Relaxed structures from a DFT study of Na on W's site in free-standing monolayer 2H-WSe2

They can include metastable forms and reference structures, such as a clean host or a free molecule. Learned potentials proposed many of the starting structures, and made any amorphous part.

A slab (NaSe72W35, charge +1, net moment 2 μB), relaxed in HSE06:
108
Lattice="19.7233 0 0 -9.8616 17.0809 0 0 0 19" pbc="T T F"
Se 6.564 1.898 7.839
Se 9.862 1.899 7.835
Se 13.159 1.898 7.839
Se 0 2.175 7.801
Se 4.929 4.739 7.838
Se 8.217 4.736 7.841
Se 11.507 4.736 7.841
Se 14.795 4.739 7.838
Se -1.664 4.875 7.813
Se 1.664 4.875 7.813
Se -3.298 7.627 7.834
Se 3.299 7.627 7.834
Se 6.576 7.579 7.835
Se 9.862 7.573 7.837
Se 13.147 7.579 7.835
Se 0 7.65 7.832
Se -4.923 10.427 7.832
Se 4.923 10.427 7.832
Se 8.214 10.41 7.838
Se 11.509 10.41 7.838
Se -1.641 10.455 7.831
Se 1.641 10.455 7.831
Se -6.521 13.229 7.819
Se 6.522 13.228 7.819
Se -3.267 13.273 7.835
Se 0 13.289 7.831
Se 3.267 13.273 7.835
Se -8.095 16.01 7.837
Se 8.095 16.011 7.837
Se -4.868 16.096 7.813
Se -1.633 16.132 7.839
Se 1.633 16.132 7.839
Se 4.868 16.096 7.813
Se 3.226 1.875 7.885
Se 16.497 1.876 7.885
Se 9.862 13.248 7.851
W 9.862 0.007 9.502
Na 0.001 0.104 9.498
W 4.919 2.842 9.502
W 8.215 2.837 9.502
W 11.508 2.837 9.502
W 14.804 2.842 9.502
W -1.624 3.039 9.501
W 1.624 3.038 9.501
W -3.305 5.74 9.501
W 3.305 5.739 9.501
W 6.569 5.687 9.502
W 9.862 5.682 9.502
W 13.154 5.687 9.501
W 0 5.77 9.5
W 4.941 8.544 9.501
W 8.217 8.519 9.501
W 11.507 8.519 9.501
W 14.783 8.544 9.501
W -1.649 8.574 9.5
W 1.649 8.574 9.5
W 9.861 11.349 9.502
W -3.282 11.381 9.5
W 0 11.399 9.5
W 3.282 11.381 9.5
W 6.56 11.355 9.501
W 13.164 11.355 9.501
W -8.151 14.12 9.502
W 8.151 14.121 9.502
W -4.903 14.216 9.502
W -1.633 14.232 9.501
W 1.633 14.232 9.501
W 4.903 14.216 9.501
W -6.487 16.977 9.503
W 6.488 16.977 9.502
W -3.277 17.078 9.502
W 3.278 17.078 9.502
Se 3.226 1.876 11.119
Se 16.498 1.876 11.118
Se 6.564 1.898 11.165
Se 9.862 1.899 11.169
Se 13.159 1.898 11.165
Se 0 2.174 11.199
Se 4.928 4.74 11.165
Se 8.216 4.736 11.163
Se 11.507 4.736 11.163
Se 14.795 4.74 11.165
Se -1.663 4.875 11.188
Se 1.664 4.876 11.188
Se -3.298 7.627 11.167
Se 3.298 7.627 11.167
Se 6.576 7.579 11.167
Se 9.862 7.574 11.166
Se 13.148 7.579 11.167
Se 0 7.651 11.168
Se -4.922 10.427 11.17
Se 4.922 10.427 11.17
Se 8.214 10.41 11.166
Se 11.509 10.41 11.166
Se -1.64 10.455 11.169
Se 1.641 10.455 11.169
Se -6.521 13.228 11.184
Se 6.522 13.228 11.184
Se 9.862 13.248 11.153
Se -3.266 13.272 11.167
Se 0 13.288 11.17
Se 3.266 13.272 11.167
Se -8.098 16.012 11.165
Se 8.097 16.012 11.164
Se -4.868 16.095 11.191
Se -1.632 16.131 11.165
Se 1.633 16.131 11.165
Se 4.868 16.095 11.19

A slab (NaSe72W35, net moment 1 μB), relaxed in HSE06:
108
Lattice="19.7233 0 0 -9.8616 17.0809 0 0 0 19" pbc="T T F"
Se 6.57 1.897 7.835
Se 9.862 1.9 7.836
Se 13.153 1.897 7.836
Se 0 2.144 7.807
Se 4.93 4.738 7.838
Se 8.217 4.742 7.838
Se 11.506 4.742 7.839
Se 14.793 4.738 7.839
Se -1.662 4.858 7.816
Se 1.662 4.859 7.815
Se -3.297 7.62 7.832
Se 0 7.64 7.831
Se 3.297 7.62 7.832
Se 6.578 7.586 7.835
Se 9.862 7.584 7.837
Se 13.146 7.586 7.835
Se -4.917 10.425 7.83
Se -1.639 10.447 7.83
Se 1.64 10.448 7.83
Se 4.918 10.425 7.831
Se 8.217 10.427 7.838
Se 11.506 10.427 7.838
Se -6.518 13.229 7.831
Se 6.519 13.23 7.831
Se -3.26 13.267 7.832
Se 0.001 13.28 7.83
Se 3.261 13.268 7.832
Se -8.05 16.031 7.811
Se 8.053 16.034 7.815
Se -4.842 16.099 7.82
Se -1.622 16.125 7.833
Se 1.623 16.126 7.834
Se 4.843 16.1 7.821
Se 3.232 1.872 7.885
Se 16.489 1.874 7.885
Se 9.862 13.289 7.86
Na 0.002 0.017 9.503
W 9.862 0.002 9.499
W 4.926 2.839 9.499
W 8.216 2.843 9.499
W 11.507 2.843 9.499
W 14.796 2.839 9.5
W -1.625 3.016 9.5
W 1.623 3.017 9.499
W -3.303 5.735 9.499
W 3.303 5.735 9.498
W 6.571 5.691 9.498
W 9.861 5.689 9.499
W 13.151 5.692 9.499
W 0 5.76 9.499
W 4.936 8.543 9.499
W 8.218 8.532 9.499
W 11.506 8.531 9.499
W 14.787 8.542 9.499
W -1.648 8.565 9.499
W 1.648 8.565 9.498
W -6.551 11.351 9.5
W -3.276 11.378 9.499
W 0 11.39 9.499
W 3.277 11.378 9.499
W 6.551 11.352 9.5
W 9.861 11.374 9.501
W -8.139 14.161 9.501
W -4.884 14.211 9.5
W -1.629 14.226 9.499
W 1.63 14.226 9.5
W 4.885 14.212 9.501
W 8.139 14.163 9.502
W -6.477 16.968 9.5
W 6.479 16.971 9.501
W -3.251 17.078 9.499
W 3.251 17.078 9.5
Se 3.232 1.873 11.113
Se 16.49 1.875 11.116
Se 9.863 13.289 11.143
Se 6.57 1.898 11.162
Se 9.861 1.9 11.162
Se 13.152 1.898 11.164
Se 0 2.146 11.193
Se 4.93 4.738 11.159
Se 8.217 4.742 11.159
Se 11.505 4.742 11.159
Se 14.793 4.739 11.16
Se -1.662 4.859 11.182
Se 1.662 4.859 11.182
Se -3.296 7.62 11.166
Se 0 7.64 11.166
Se 3.297 7.62 11.165
Se 6.577 7.585 11.163
Se 9.862 7.584 11.161
Se 13.146 7.586 11.163
Se -4.917 10.424 11.168
Se -1.639 10.447 11.168
Se 1.639 10.447 11.168
Se 4.917 10.424 11.168
Se 8.216 10.426 11.162
Se 11.507 10.426 11.162
Se -6.517 13.229 11.169
Se 6.518 13.229 11.17
Se -3.26 13.267 11.167
Se 0 13.28 11.168
Se 3.26 13.267 11.168
Se -8.048 16.031 11.19
Se 8.052 16.033 11.189
Se -4.841 16.099 11.179
Se -1.623 16.125 11.165
Se 1.623 16.125 11.166
Se 4.842 16.1 11.18

A slab (NaSe72W35, net moment 3 μB), relaxed in HSE06:
108
Lattice="19.7233 0 0 -9.8616 17.0809 0 0 0 19" pbc="T T F"
Se 6.585 1.902 7.839
Se 9.873 1.898 7.836
Se 13.169 1.892 7.84
Se 0.032 2.122 7.808
Se 8.229 4.742 7.838
Se 11.517 4.736 7.841
Se 14.807 4.731 7.839
Se -1.651 4.848 7.82
Se 1.67 4.846 7.823
Se 4.943 4.755 7.837
Se -3.293 7.618 7.836
Se 0.001 7.637 7.832
Se 3.295 7.621 7.831
Se 6.581 7.586 7.838
Se 9.869 7.58 7.839
Se 13.153 7.58 7.837
Se -4.928 10.433 7.836
Se -1.647 10.45 7.833
Se 1.632 10.447 7.833
Se 4.913 10.419 7.832
Se 8.215 10.419 7.838
Se 11.507 10.422 7.84
Se -6.531 13.25 7.817
Se 6.505 13.213 7.823
Se -3.275 13.278 7.838
Se -0.01 13.284 7.833
Se 3.253 13.264 7.834
Se 8.057 15.99 7.813
Se -8.101 16.052 7.84
Se -4.885 16.109 7.817
Se -1.638 16.132 7.836
Se 1.622 16.125 7.837
Se 4.849 16.086 7.82
Se 3.285 1.905 7.861
Se 16.512 1.854 7.891
Se 9.855 13.274 7.862
W 9.857 0.003 9.501
Na 19.656 0.055 9.499
W 8.232 2.845 9.5
W 11.52 2.837 9.501
W 14.818 2.833 9.501
W 4.944 2.857 9.5
W -1.581 2.998 9.5
W 1.68 2.988 9.5
W -3.296 5.728 9.501
W 3.311 5.742 9.5
W 6.585 5.693 9.5
W 9.872 5.686 9.501
W 13.164 5.684 9.501
W 0.003 5.758 9.5
W 4.933 8.54 9.501
W 8.223 8.528 9.501
W 11.513 8.526 9.501
W 14.787 8.544 9.501
W -1.646 8.566 9.501
W 1.647 8.563 9.5
W 6.547 11.344 9.502
W -6.565 11.372 9.502
W -3.286 11.384 9.501
W -0.008 11.394 9.501
W 3.272 11.375 9.501
W 9.86 11.363 9.502
W 8.121 14.127 9.502
W -8.146 14.152 9.502
W -4.914 14.223 9.501
W -1.64 14.235 9.501
W 1.623 14.225 9.501
W 4.883 14.2 9.502
W 6.484 16.953 9.502
W -6.479 17.055 9.501
W -3.273 17.079 9.5
W 3.26 17.07 9.501
Se 3.285 1.906 11.139
Se 16.512 1.855 11.111
Se 9.855 13.274 11.143
Se 6.585 1.902 11.161
Se 9.872 1.898 11.165
Se 13.169 1.892 11.163
Se 0.032 2.121 11.192
Se 8.229 4.741 11.162
Se 11.517 4.736 11.16
Se 14.807 4.731 11.163
Se -1.65 4.847 11.182
Se 1.671 4.846 11.177
Se 4.943 4.754 11.163
Se -3.293 7.618 11.166
Se 0.002 7.636 11.168
Se 3.295 7.62 11.169
Se 6.581 7.585 11.163
Se 9.868 7.58 11.163
Se 13.154 7.58 11.165
Se -4.927 10.432 11.167
Se -1.646 10.45 11.169
Se 1.632 10.447 11.168
Se 4.912 10.419 11.17
Se 8.215 10.418 11.165
Se 11.508 10.421 11.163
Se -6.53 13.25 11.187
Se 6.504 13.213 11.181
Se -3.275 13.278 11.165
Se -0.01 13.284 11.169
Se 3.252 13.263 11.169
Se 8.058 15.991 11.19
Se -8.102 16.054 11.161
Se -4.885 16.11 11.184
Se -1.638 16.132 11.165
Se 1.622 16.125 11.165
Se 4.849 16.087 11.183

A slab (NaSe72W35, charge -1, net moment 2 μB), relaxed in r2SCAN+rVV10:
108
Lattice="19.7951 0 0 -9.8975 17.143 0 0 0 19" pbc="T T F"
Se 6.597 1.903 7.836
Se 9.898 1.905 7.836
Se 13.2 1.903 7.837
Se 0.001 2.103 7.809
Se -1.667 4.849 7.822
Se 1.668 4.849 7.822
Se 4.949 4.757 7.835
Se 8.249 4.759 7.837
Se 11.548 4.759 7.838
Se 14.847 4.756 7.836
Se -3.304 7.639 7.83
Se 3.305 7.64 7.829
Se 6.602 7.615 7.835
Se 9.898 7.616 7.837
Se 13.195 7.614 7.836
Se 0 7.653 7.83
Se -4.931 10.458 7.83
Se -1.643 10.477 7.829
Se 1.643 10.478 7.829
Se 4.932 10.458 7.829
Se 8.25 10.474 7.836
Se 11.546 10.474 7.836
Se -6.53 13.271 7.823
Se -3.268 13.313 7.83
Se 0 13.323 7.83
Se 3.268 13.313 7.83
Se 6.53 13.271 7.823
Se -8.074 16.088 7.808
Se 8.074 16.087 7.81
Se -4.863 16.158 7.823
Se -1.627 16.181 7.83
Se 1.628 16.181 7.83
Se 4.862 16.158 7.823
Se 3.263 1.88 7.872
Se 16.535 1.879 7.874
Se 9.898 13.373 7.873
W 4.945 2.852 9.5
W 8.248 2.853 9.501
W 11.548 2.853 9.501
W 14.852 2.851 9.501
W -1.63 2.983 9.5
W 1.633 2.983 9.499
W 6.598 5.711 9.5
W 9.898 5.711 9.501
W 13.199 5.711 9.501
W -3.315 5.752 9.501
W 0 5.768 9.5
W 3.316 5.752 9.5
W -4.948 8.569 9.501
W -1.651 8.587 9.501
W 1.652 8.587 9.5
W 4.949 8.569 9.5
W 8.248 8.569 9.5
W 11.548 8.569 9.501
W -6.572 11.392 9.501
W -3.284 11.415 9.501
W 0 11.426 9.501
W 3.285 11.415 9.501
W 6.572 11.391 9.5
W 9.898 11.43 9.501
W -8.129 14.235 9.5
W 8.13 14.233 9.501
W -4.9 14.255 9.501
W -1.633 14.276 9.501
W 1.633 14.275 9.501
W 4.9 14.255 9.501
Na -9.898 17.14 9.499
W -6.497 17.061 9.5
W -3.256 17.134 9.501
W 0 17.14 9.501
W 3.257 17.134 9.501
W 6.497 17.059 9.501
Se 3.263 1.88 11.127
Se 16.536 1.879 11.127
Se 9.898 13.373 11.128
Se 6.597 1.903 11.165
Se 9.898 1.905 11.166
Se 13.2 1.903 11.166
Se 0.001 2.103 11.19
Se -1.666 4.849 11.178
Se 1.668 4.849 11.178
Se 4.949 4.757 11.164
Se 8.248 4.759 11.164
Se 11.548 4.759 11.164
Se 14.847 4.756 11.166
Se -3.304 7.639 11.172
Se 3.305 7.639 11.171
Se 6.602 7.614 11.165
Se 9.898 7.616 11.164
Se 13.194 7.614 11.166
Se 0.001 7.653 11.171
Se -4.932 10.458 11.172
Se -1.643 10.477 11.172
Se 1.644 10.477 11.172
Se 4.932 10.457 11.171
Se 8.25 10.474 11.165
Se 11.546 10.474 11.165
Se -6.53 13.272 11.178
Se -3.268 13.313 11.171
Se 0 13.323 11.172
Se 3.268 13.312 11.171
Se 6.53 13.27 11.178
Se -8.075 16.088 11.192
Se 8.075 16.087 11.191
Se -4.863 16.159 11.178
Se -1.628 16.181 11.172
Se 1.628 16.181 11.172
Se 4.863 16.158 11.179

A slab (NaSe72W35, charge -1), relaxed in r2SCAN+rVV10:
108
Lattice="19.7951 0 0 -9.8975 17.143 0 0 0 19" pbc="T T F"
Se 6.58 1.905 7.836
Se 9.89 1.91 7.833
Se 13.187 1.909 7.829
Se 16.508 1.907 7.848
Se 0.004 2.132 7.801
Se -1.667 4.844 7.832
Se 4.937 4.751 7.837
Se 8.239 4.76 7.837
Se 11.54 4.764 7.832
Se 14.84 4.765 7.834
Se 1.665 4.88 7.807
Se -3.306 7.644 7.824
Se 6.596 7.615 7.833
Se 9.893 7.616 7.832
Se 13.191 7.619 7.831
Se -0.004 7.665 7.826
Se 3.305 7.651 7.83
Se -4.934 10.463 7.824
Se -1.643 10.484 7.825
Se 1.648 10.489 7.824
Se 4.936 10.471 7.823
Se 8.244 10.47 7.829
Se 11.544 10.473 7.834
Se -6.54 13.283 7.832
Se -3.266 13.313 7.826
Se 0.006 13.331 7.824
Se 3.282 13.327 7.823
Se 6.559 13.293 7.827
Se 9.903 13.346 7.847
Se -8.055 16.086 7.802
Se 8.138 16.13 7.826
Se -4.843 16.151 7.807
Se -1.623 16.186 7.83
Se 1.636 16.187 7.823
Se 4.891 16.181 7.826
Se 3.216 1.86 7.902
Na 0.051 0.034 9.501
W 9.904 0.001 9.496
W 13.158 0 9.494
W 4.927 2.849 9.501
W 8.237 2.853 9.499
W 11.541 2.86 9.496
W 14.839 2.854 9.496
W -1.688 2.959 9.498
W 1.576 3.038 9.501
W 6.586 5.712 9.499
W 9.891 5.713 9.498
W 13.19 5.717 9.496
W -3.318 5.76 9.497
W 0.009 5.782 9.498
W 3.31 5.759 9.5
W -4.951 8.574 9.496
W -1.655 8.595 9.496
W 1.649 8.6 9.497
W 4.95 8.582 9.497
W 8.244 8.568 9.497
W 11.544 8.568 9.496
W -6.572 11.395 9.497
W -3.286 11.418 9.496
W 0.003 11.435 9.495
W 3.291 11.429 9.494
W 6.577 11.4 9.494
W 9.889 11.427 9.496
W -8.183 14.207 9.498
W -4.89 14.266 9.498
W -1.629 14.277 9.496
W 1.643 14.284 9.494
W 4.915 14.269 9.493
W 8.185 14.261 9.495
W -6.483 16.995 9.5
W -3.259 17.136 9.499
W 6.542 17.104 9.495
Se 3.215 1.86 11.1
Se 16.506 1.905 11.144
Se 9.901 13.346 11.145
Se 6.582 1.904 11.164
Se 9.892 1.908 11.162
Se 13.188 1.907 11.162
Se 0.001 2.132 11.199
Se -1.668 4.845 11.164
Se 4.937 4.753 11.164
Se 8.24 4.761 11.16
Se 11.541 4.764 11.161
Se 14.839 4.765 11.159
Se 1.664 4.882 11.192
Se -3.306 7.644 11.169
Se 6.596 7.617 11.162
Se 9.893 7.617 11.161
Se 13.191 7.619 11.162
Se -0.004 7.667 11.168
Se 3.305 7.654 11.166
Se -4.934 10.463 11.169
Se -1.642 10.485 11.166
Se 1.648 10.491 11.166
Se 4.936 10.474 11.167
Se 8.243 10.472 11.162
Se 11.543 10.473 11.159
Se -6.54 13.281 11.163
Se -3.264 13.312 11.168
Se 0.008 13.331 11.166
Se 3.283 13.328 11.164
Se 6.557 13.293 11.161
Se -8.056 16.084 11.198
Se -4.842 16.149 11.192
Se 8.134 16.128 11.166
Se -1.62 16.184 11.165
Se 1.638 16.186 11.167
Se 4.89 16.18 11.161

A slab (NaSe72W35, charge -1, net moment 4 μB), relaxed in r2SCAN+rVV10:
108
Lattice="19.7951 0 0 -9.8975 17.143 0 0 0 19" pbc="T T F"
Se 6.59 1.903 7.838
Se 9.897 1.906 7.836
Se 13.204 1.904 7.838
Se -0.003 2.12 7.778
Se 4.944 4.761 7.837
Se 8.246 4.757 7.838
Se 11.549 4.758 7.838
Se 14.85 4.762 7.837
Se -1.664 4.854 7.823
Se 1.663 4.852 7.823
Se -3.303 7.648 7.831
Se 3.303 7.648 7.831
Se 6.598 7.614 7.836
Se 9.897 7.612 7.838
Se 13.197 7.614 7.836
Se 0 7.663 7.831
Se -4.938 10.468 7.833
Se -1.645 10.49 7.831
Se 1.646 10.49 7.831
Se 4.939 10.469 7.833
Se 8.246 10.465 7.837
Se 11.549 10.465 7.837
Se -6.543 13.286 7.813
Se -3.278 13.325 7.834
Se 0.001 13.336 7.831
Se 3.28 13.326 7.834
Se 6.545 13.289 7.813
Se -8.142 16.087 7.819
Se 8.146 16.093 7.823
Se -4.903 16.162 7.815
Se -1.64 16.19 7.834
Se 1.641 16.19 7.835
Se 4.905 16.163 7.816
Se 3.256 1.893 7.87
Se 16.536 1.895 7.869
Se 9.898 13.333 7.863
W 9.898 0.002 9.501
Na 0.008 0.098 9.5
W 4.938 2.856 9.501
W 8.245 2.852 9.501
W 11.549 2.853 9.501
W 14.855 2.857 9.501
W -1.639 2.988 9.501
W 1.636 2.986 9.501
W 6.595 5.712 9.501
W 9.897 5.708 9.501
W 13.199 5.712 9.501
W -3.312 5.76 9.501
W 0 5.776 9.501
W 3.311 5.759 9.501
W -4.95 8.576 9.501
W -1.652 8.598 9.501
W 1.652 8.598 9.501
W 4.95 8.576 9.501
W 8.245 8.563 9.501
W 11.549 8.563 9.501
W -6.58 11.407 9.501
W -3.29 11.425 9.501
W 0.001 11.439 9.501
W 3.291 11.426 9.501
W 6.582 11.409 9.502
W 9.898 11.411 9.502
W -8.156 14.202 9.501
W 8.158 14.204 9.502
W -4.923 14.267 9.501
W -1.638 14.286 9.501
W 1.639 14.286 9.502
W 4.924 14.268 9.502
W -6.519 17.084 9.501
W -3.286 17.135 9.501
W 3.287 17.136 9.502
W 6.519 17.087 9.501
Se 3.256 1.893 11.132
Se 16.536 1.896 11.133
Se 9.898 13.333 11.14
Se 6.589 1.903 11.164
Se 9.897 1.906 11.167
Se 13.204 1.904 11.165
Se -0.003 2.119 11.222
Se 4.944 4.761 11.165
Se 8.245 4.757 11.164
Se 11.549 4.758 11.164
Se 14.85 4.762 11.166
Se -1.664 4.853 11.179
Se 1.663 4.852 11.179
Se -3.303 7.648 11.171
Se 3.303 7.647 11.171
Se 6.598 7.614 11.167
Se 9.897 7.612 11.165
Se 13.197 7.614 11.167
Se 0 7.663 11.171
Se -4.938 10.468 11.17
Se -1.645 10.49 11.172
Se 1.646 10.49 11.172
Se 4.939 10.469 11.17
Se 8.246 10.465 11.166
Se 11.549 10.465 11.166
Se -6.543 13.287 11.189
Se -3.278 13.325 11.169
Se 0.001 13.336 11.172
Se 3.28 13.326 11.169
Se 6.545 13.289 11.19
Se -8.143 16.088 11.182
Se 8.147 16.094 11.179
Se -4.903 16.162 11.187
Se -1.64 16.19 11.168
Se 1.641 16.19 11.168
Se 4.905 16.163 11.188

A slab (NaSe72W35, charge -1, net moment 2 μB), relaxed in HSE06:
108
Lattice="19.7233 0 0 -9.8616 17.0809 0 0 0 19" pbc="T T F"
Se 6.574 1.899 7.839
Se 9.863 1.901 7.838
Se 13.152 1.898 7.84
Se 0.002 2.113 7.812
Se 4.932 4.744 7.839
Se 8.22 4.745 7.84
Se 11.506 4.744 7.84
Se 14.794 4.741 7.84
Se -1.66 4.841 7.824
Se 1.663 4.84 7.824
Se -3.293 7.616 7.833
Se 0 7.631 7.833
Se 3.293 7.616 7.832
Se 6.578 7.59 7.839
Se 9.862 7.59 7.84
Se 13.147 7.589 7.839
Se -4.914 10.423 7.833
Se -1.638 10.443 7.832
Se 1.637 10.442 7.832
Se 4.913 10.421 7.833
Se 8.219 10.438 7.84
Se 11.504 10.438 7.84
Se -6.505 13.225 7.826
Se 6.501 13.221 7.825
Se -3.256 13.267 7.833
Se -0.001 13.278 7.832
Se 3.254 13.265 7.833
Se -8.035 16.026 7.809
Se 8.031 16.022 7.812
Se -4.843 16.102 7.825
Se -1.621 16.125 7.833
Se 1.62 16.124 7.833
Se 4.839 16.098 7.825
Se 3.253 1.877 7.876
Se 16.479 1.872 7.882
Se 9.862 13.325 7.877
Na -0.001 -0.001 9.499
W 9.861 0 9.5
W 4.929 2.847 9.5
W 8.219 2.846 9.5
W 11.507 2.845 9.5
W 14.798 2.844 9.501
W -1.62 2.985 9.5
W 1.632 2.983 9.5
W -3.303 5.735 9.5
W 3.305 5.736 9.5
W 6.575 5.694 9.5
W 9.863 5.693 9.5
W 13.151 5.693 9.5
W 0.001 5.755 9.5
W -4.931 8.541 9.5
W 4.93 8.541 9.5
W 8.218 8.54 9.5
W 11.506 8.54 9.5
W -1.645 8.56 9.5
W 1.646 8.56 9.5
W -6.547 11.353 9.5
W -3.273 11.377 9.5
W -0.001 11.388 9.5
W 3.271 11.376 9.501
W 6.546 11.35 9.501
W 9.861 11.389 9.501
W -8.098 14.181 9.5
W -4.881 14.206 9.5
W -1.627 14.227 9.5
W 1.626 14.226 9.501
W 4.878 14.203 9.501
W 8.094 14.176 9.501
W -6.468 17.002 9.5
W 6.467 16.991 9.501
W -3.244 17.075 9.5
W 3.243 17.074 9.501
Se 3.253 1.877 11.123
Se 16.48 1.873 11.12
Se 9.862 13.325 11.125
Se 6.574 1.9 11.161
Se 9.863 1.901 11.162
Se 13.152 1.898 11.162
Se 0.003 2.113 11.188
Se 4.932 4.744 11.161
Se 8.22 4.745 11.16
Se 11.506 4.744 11.16
Se 14.794 4.742 11.161
Se -1.66 4.841 11.176
Se 1.663 4.839 11.176
Se -3.292 7.616 11.168
Se 0 7.63 11.168
Se 3.293 7.615 11.168
Se 6.578 7.589 11.162
Se 9.862 7.59 11.161
Se 13.147 7.589 11.162
Se -4.914 10.423 11.168
Se -1.638 10.443 11.168
Se 1.636 10.442 11.169
Se 4.912 10.421 11.169
Se 8.219 10.437 11.162
Se 11.504 10.438 11.161
Se -6.505 13.225 11.175
Se 6.501 13.221 11.177
Se -3.256 13.267 11.168
Se -0.001 13.278 11.168
Se 3.253 13.265 11.169
Se -8.035 16.027 11.191
Se 8.032 16.022 11.19
Se -4.843 16.102 11.175
Se -1.622 16.125 11.168
Se 1.62 16.124 11.168
Se 4.839 16.098 11.177

A slab (NaSe72W35, charge -1), relaxed in HSE06:
108
Lattice="19.7233 0 0 -9.8616 17.0809 0 0 0 19" pbc="T T F"
Se 6.557 1.895 7.839
Se 9.854 1.899 7.837
Se 13.138 1.898 7.834
Se 0.004 2.132 7.804
Se 4.919 4.731 7.839
Se 8.209 4.739 7.84
Se 11.498 4.744 7.836
Se 14.785 4.744 7.839
Se -1.661 4.824 7.836
Se 1.659 4.863 7.809
Se -3.294 7.613 7.828
Se -0.004 7.635 7.828
Se 3.294 7.621 7.833
Se 6.572 7.584 7.837
Se 9.857 7.585 7.836
Se 13.143 7.588 7.835
Se -4.916 10.422 7.828
Se -1.636 10.443 7.828
Se 1.643 10.448 7.828
Se 4.919 10.431 7.827
Se 8.213 10.428 7.834
Se 11.502 10.432 7.839
Se -6.516 13.231 7.837
Se 6.535 13.24 7.833
Se -3.252 13.26 7.829
Se 0.008 13.28 7.828
Se 3.272 13.276 7.828
Se -8.014 16.018 7.804
Se -4.821 16.086 7.809
Se -1.615 16.123 7.833
Se 1.631 16.125 7.827
Se 4.872 16.12 7.833
Se 8.101 16.065 7.835
Se 3.203 1.849 7.908
Se 16.446 1.898 7.853
Se 9.867 13.292 7.852
Na 0.058 0.031 9.499
W 4.912 2.835 9.5
W 8.207 2.84 9.498
W 11.498 2.848 9.497
W 14.782 2.841 9.497
W -1.686 2.947 9.499
W 1.572 3.031 9.501
W -3.305 5.736 9.497
W 3.299 5.736 9.498
W 6.563 5.687 9.498
W 9.855 5.69 9.497
W 13.141 5.694 9.497
W 0.01 5.761 9.498
W 4.932 8.549 9.497
W 8.215 8.533 9.497
W 11.502 8.533 9.497
W 14.791 8.54 9.496
W -1.649 8.561 9.495
W 1.643 8.566 9.496
W -6.547 11.35 9.497
W -3.273 11.372 9.496
W 0.004 11.39 9.495
W 3.28 11.385 9.495
W 6.553 11.354 9.496
W 9.851 11.381 9.497
W -8.155 14.147 9.499
W -4.868 14.209 9.498
W -1.622 14.221 9.496
W 1.638 14.228 9.495
W 4.897 14.215 9.496
W 8.155 14.204 9.498
W -6.452 16.927 9.501
W 6.516 17.039 9.498
W -3.245 17.07 9.498
W 0.008 17.078 9.496
W 3.248 17.079 9.496
Se 3.204 1.85 11.093
Se 16.444 1.898 11.143
Se 9.866 13.29 11.144
Se 6.559 1.894 11.159
Se 9.856 1.898 11.158
Se 13.137 1.898 11.16
Se 0.003 2.133 11.196
Se 4.92 4.733 11.159
Se 8.21 4.74 11.156
Se 11.498 4.744 11.158
Se 14.785 4.745 11.155
Se -1.662 4.825 11.16
Se 1.659 4.866 11.189
Se -3.294 7.614 11.164
Se -0.004 7.637 11.164
Se 3.293 7.624 11.161
Se 6.572 7.586 11.158
Se 9.858 7.586 11.158
Se 13.143 7.588 11.158
Se -4.915 10.421 11.165
Se -1.635 10.443 11.162
Se 1.642 10.449 11.162
Se 4.918 10.432 11.164
Se 8.212 10.428 11.16
Se 11.502 10.431 11.155
Se -6.515 13.23 11.159
Se 6.533 13.24 11.16
Se -3.25 13.259 11.164
Se 0.009 13.279 11.162
Se 3.271 13.276 11.162
Se -8.014 16.018 11.196
Se -4.819 16.085 11.189
Se -1.613 16.121 11.161
Se 1.631 16.124 11.164
Se 4.87 16.119 11.161
Se 8.101 16.064 11.161
